Relaxed surfaces of CdZnAs4 (Cc)

Miller indices refer to the conventional cell with roughly a = 11.0 Å, b = 11.1 Å, c = 10.0 Å, beta = 90.0°. A slab's termination, or an adsorbate's site, needn't be the most stable one. Unless it was free, the lattice is the bulk crystal's, which may come from another functional.

A (001) slab (32 As, 8 Cd and 8 Zn atoms), relaxed in r2SCAN with the first 24 atoms held:
48
Lattice="7.785 0 0 -0.1129 7.7842 0 0 0 32.5395" pbc="T T F"
Cd 0.483 7.198 12.202
As 0.599 2.079 12.314
Zn 4.369 3.331 12.326
As 4.365 5.798 12.494
As 6.388 2.578 13.582
As 2.54 2.542 13.784
As 2.48 6.402 13.842
As 6.302 6.462 13.814
As 5.779 0.661 14.994
Zn 3.294 0.581 15.17
As 2.022 4.422 15.215
Cd 7.164 4.416 15.326
Cd 7.185 0.582 17.213
As 2.065 0.624 17.326
Zn 3.262 4.412 17.338
As 5.728 4.444 17.506
As 2.479 6.42 18.594
As 2.499 2.571 18.796
As 6.365 6.39 18.826
As 6.36 2.568 18.854
As 0.572 5.782 20.005
As 4.386 2.08 20.227
Zn 0.528 3.297 20.182
Cd 4.306 7.222 20.338
As 2.311 0.654 7.173
As 5.949 4.426 7.236
Cd 7.517 0.621 7.627
Zn 3.581 4.474 7.767
As 2.465 6.484 8.565
As 2.507 2.534 8.802
As 6.367 2.658 8.811
As 6.341 6.309 8.764
As 0.559 5.799 9.978
As 4.414 2.088 10.21
Zn 0.54 3.326 10.171
Cd 4.319 7.225 10.306
Cd 0.468 7.186 22.228
As 0.58 2.064 22.331
Zn 4.374 3.334 22.341
As 4.372 5.795 22.522
As 6.362 2.495 23.614
As 2.526 2.595 23.795
As 2.463 6.319 23.863
As 6.284 6.52 23.877
Zn 3.599 0.59 24.7
Cd 7.474 4.458 24.953
As 5.976 0.668 25.23
As 2.258 4.382 25.405

A (010) slab (32 As, 8 Cd and 8 Zn atoms), relaxed in r2SCAN:
48
Lattice="10.0232 0 0 0.0165 10.9295 0 0 0 25.5588" pbc="T T F"
As 2.394 5.266 7.066
As 7.061 4.167 7.783
As 7.779 6.305 8.17
Cd 3.819 7.167 8.249
As 7.356 0.246 8.351
Zn 2.83 3.402 8.46
Cd 0.406 5.523 8.785
As 5.618 9.37 8.918
As 5.212 3.479 9.166
Zn 9.467 0.108 9.608
As 1.349 1.845 9.811
As 6.6 7.408 9.985
As 1.587 7.625 9.976
As 6.59 1.704 10.164
As 0.014 3.683 10.858
Cd 4.906 5.504 10.866
Zn 5.006 10.81 10.851
As 0.177 9.255 11.122
As 2.859 0.918 11.507
As 2.675 6.518 11.824
Zn 7.98 2.792 11.948
Cd 8.029 8.226 12.178
As 1.267 4.655 12.679
As 6.614 4.723 12.772
As 1.611 10.188 12.787
As 6.287 10.119 12.88
Cd 3.009 2.761 13.38
Zn 2.977 8.257 13.61
As 7.678 1.054 13.735
As 7.878 6.383 14.052
As 5.181 3.79 14.437
Cd 9.909 0.039 14.693
Zn 10.01 5.346 14.707
As 5.034 9.148 14.701
As 1.587 7.168 15.395
As 1.58 1.943 15.574
As 6.591 2.16 15.583
As 6.369 7.31 15.747
Zn 4.464 5.573 15.951
As 0.209 8.943 16.393
As 0.598 3.905 16.641
Cd 5.409 0.059 16.773
Zn 7.85 8.867 17.099
As 2.353 5.71 17.208
Cd 8.823 1.702 17.31
As 2.759 0.841 17.389
As 2.057 9.631 17.776
As 7.414 10.731 18.493

A (021) slab (48 As, 12 Cd and 12 Zn atoms), relaxed in r2SCAN with the first 28 atoms held:
72
Lattice="10.9295 0 0 5.4496 11.4546 0 0 0 28.5778" pbc="T T F"
Cd 5.473 3.087 11.57
Zn 10.912 3.166 11.684
Zn 8.198 6.218 12.042
Cd 13.646 6.386 12.062
As 6.32 9.633 12.942
As 9.065 4.079 13.046
Zn 13.656 11.411 13.009
Cd 2.724 0.062 13.14
As 3.569 4.07 13.123
As 11.766 9.824 13.134
As 7.374 2.281 13.259
As 1.736 2.473 13.283
As 7.366 7.666 13.878
As 12.658 7.789 14.028
As 15.457 10.427 14.422
As 10.033 10.51 14.73
As 10.041 4.514 15.216
As 4.535 4.209 15.309
As 6.328 2.533 15.423
As 11.773 2.798 15.482
Cd 5.465 6.663 15.458
Zn 10.904 6.802 15.464
As 9.058 8.441 15.514
As 14.491 8.502 15.466
Cd 10.938 0.403 16.422
Zn 5.447 0.482 16.536
Zn 2.734 3.534 16.893
Cd 8.181 3.702 16.913
As 6.2 0.797 7.878
As 0.67 1.072 8.09
As 9.309 6.407 8.082
As 3.765 6.52 8.106
Cd 8.183 8.671 8.095
As 12.71 5.024 8.315
As 7.152 5.21 8.261
Zn 13.606 8.592 8.276
Cd 7.888 2.737 8.646
Zn 2.455 2.712 8.662
As 12.642 10.516 9.209
As 7.019 10.612 9.216
As 4.535 1.658 9.53
As 10.022 1.733 9.88
As 4.603 7.102 10.339
As 9.986 6.82 10.394
As 6.407 5.425 10.548
As 11.831 5.195 10.558
Zn 5.368 9.422 10.646
As 8.961 11.223 10.594
Cd 10.781 9.296 10.696
As 14.516 11.137 10.711
As 11.721 6.952 17.801
Zn 8.124 8.752 17.822
As 3.639 1.438 17.895
Cd 13.485 8.935 17.903
As 6.301 7.086 17.953
As 9.137 1.419 18.081
As 7.386 11.095 18.125
As 12.639 11.379 18.22
As 12.793 4.996 18.713
As 7.196 5.085 18.931
As 9.811 7.578 19.244
As 4.383 7.682 19.381
Zn 5.114 4.107 19.825
Cd 10.659 3.913 19.936
As 4.369 1.822 20.159
As 10.012 1.402 20.339
Zn 5.536 9.471 20.333
As 1.196 0.073 20.412
Cd 10.74 9.657 20.369
As 6.412 0.476 20.478
As 3.423 5.782 20.49
As 8.874 5.83 20.596

A (101) slab (48 As, 12 Cd and 12 Zn atoms), relaxed in r2SCAN with the first 24 atoms held:
72
Lattice="11.0892 0 0 0 14.8408 0 0 0 23.6333" pbc="T T F"
As 5.569 2.442 10.881
As 11.042 2.486 10.882
As 5.592 9.906 10.882
As 11.065 9.863 10.881
Cd 4.709 7.413 10.978
Cd 0.836 14.834 10.978
Zn 6.318 0.096 11.053
Zn 10.315 7.516 11.053
Zn 7.483 4.018 11.317
Zn 9.151 11.438 11.317
Cd 2.002 4.136 11.421
Cd 3.543 11.556 11.421
As 6.577 6.087 12.345
As 10.057 13.508 12.345
As 9.196 2.57 12.404
As 0.961 6.336 12.361
As 7.438 9.991 12.404
As 4.584 13.757 12.361
As 8.285 0.295 12.574
As 3.881 2.69 12.595
As 8.349 7.715 12.574
As 1.664 10.11 12.595
As 2.817 0.485 12.753
As 2.728 7.905 12.753
As 5.14 6.669 6.664
As 0.405 14.09 6.664
As 10.843 6.614 6.96
As 5.79 14.034 6.96
Cd 6.204 4.488 7.568
Cd 10.429 11.909 7.568
Zn 0.626 4.55 7.784
Zn 4.919 11.971 7.784
Cd 9.521 0.363 7.978
Cd 7.113 7.783 7.978
Zn 3.957 0.294 8.077
Zn 1.588 7.715 8.077
As 4.508 2.695 8.648
As 10.113 2.909 8.647
As 1.037 10.116 8.648
As 6.521 10.329 8.647
As 3.722 6.651 8.666
As 1.822 14.072 8.666
As 2.786 4.381 8.9
As 9.373 6.758 8.912
As 2.759 11.802 8.9
As 7.261 14.179 8.912
As 8.38 4.507 9.083
As 8.254 11.927 9.083
Zn 4.975 3.519 14.647
As 0.021 5.943 14.619
As 5.491 5.894 14.565
Zn 0.569 10.94 14.647
As 0.053 13.315 14.565
As 5.524 13.364 14.619
Cd 10.291 3.416 14.669
Cd 6.343 10.837 14.669
Zn 3.492 7.333 15.015
Zn 2.053 14.754 15.015
Cd 7.681 0.038 15.167
Cd 8.953 7.458 15.167
As 6.846 2.461 15.704
As 9.788 9.881 15.704
As 1.188 2.088 15.795
As 4.357 9.509 15.795
As 2.781 3.689 15.932
As 2.763 11.11 15.932
As 1.841 5.917 16.177
As 3.703 13.338 16.177
As 7.04 6.158 16.389
As 9.594 13.578 16.389
As 8.195 4.045 16.596
As 8.439 11.466 16.596
